Relaxed crystal structures

LaBiMn2O6 (C2), relaxed in r2SCAN:
{"group": "C2", "cell": {"a": 9.582, "b": 5.544, "c": 9.634, "beta": 108.71}, "sites": [["Bi", "4c", 0.1292, 0.218, 0.88], ["La", "4c", 0.8698, 0.7641, 0.622], ["Mn", "2b", 0, 0.2663, 0.5], ["Mn", "2a", 0, 0.7742, 0], ["Mn", "4c", 0.2497, 0.2747, 0.2541], ["O", "4c", 0.0905, 0.2588, 0.3384], ["O", "4c", 0.9103, 0.8236, 0.1656], ["O", "4c", 0.1576, 0.5559, 0.1281], ["O", "4c", 0.8546, 0.5209, 0.3924], ["O", "4c", 0.356, 0.5547, 0.9006], ["O", "4c", 0.6475, 0.5087, 0.5967]]}

LaYNi2O6 (P21), relaxed in r2SCAN:
{"group": "P2_1", "cell": {"a": 5.314, "b": 5.434, "c": 7.594, "beta": 89.96}, "sites": [["La", "2a", 0.7421, 0.04, -0.0008], ["Y", "2a", 0.764, 0.9378, 0.499], ["Ni", "2a", 0.2506, -0.0035, 0.743], ["Ni", "2a", 0.7454, 0.4987, 0.7419], ["O", "2a", 0.8119, 0.4931, 0.9941], ["O", "2a", 0.6572, 0.5243, 0.5038], ["O", "2a", 0.4571, 0.2986, 0.7779], ["O", "2a", 0.0345, 0.7026, 0.6966], ["O", "2a", 0.9511, 0.2123, 0.696], ["O", "2a", 0.5492, 0.7885, 0.779]]}

LaYMn2O6 (R3), relaxed in r2SCAN:
{"group": "R3", "cell": {"a": 5.514, "c": 13.299}, "sites": [["Y", "3a", 0, 0, 0.212], ["La", "3a", 0, 0, 0.7274], ["Mn", "3a", 0, 0, 0.9796], ["Mn", "3a", 0, 0, 0.4809], ["O", "9b", 0.4095, 0.0039, 0.2322], ["O", "9b", 0.5606, 0.986, 0.7354]]}

La2NiCrO6 (P21/c), relaxed in r2SCAN:
{"group": "P2_1/n", "cell": {"a": 5.461, "b": 5.444, "c": 7.879, "beta": 89.73}, "sites": [["La", "4e", 0.9963, 0.0288, 0.2506], ["Ni", "2b", 0.5, 0, 0], ["Cr", "2c", 0, 0.5, 0], ["O", "4e", 0.0664, 0.4899, 0.2449], ["O", "4e", 0.7269, 0.2914, 0.0342], ["O", "4e", 0.2071, 0.2242, 0.9651]]}
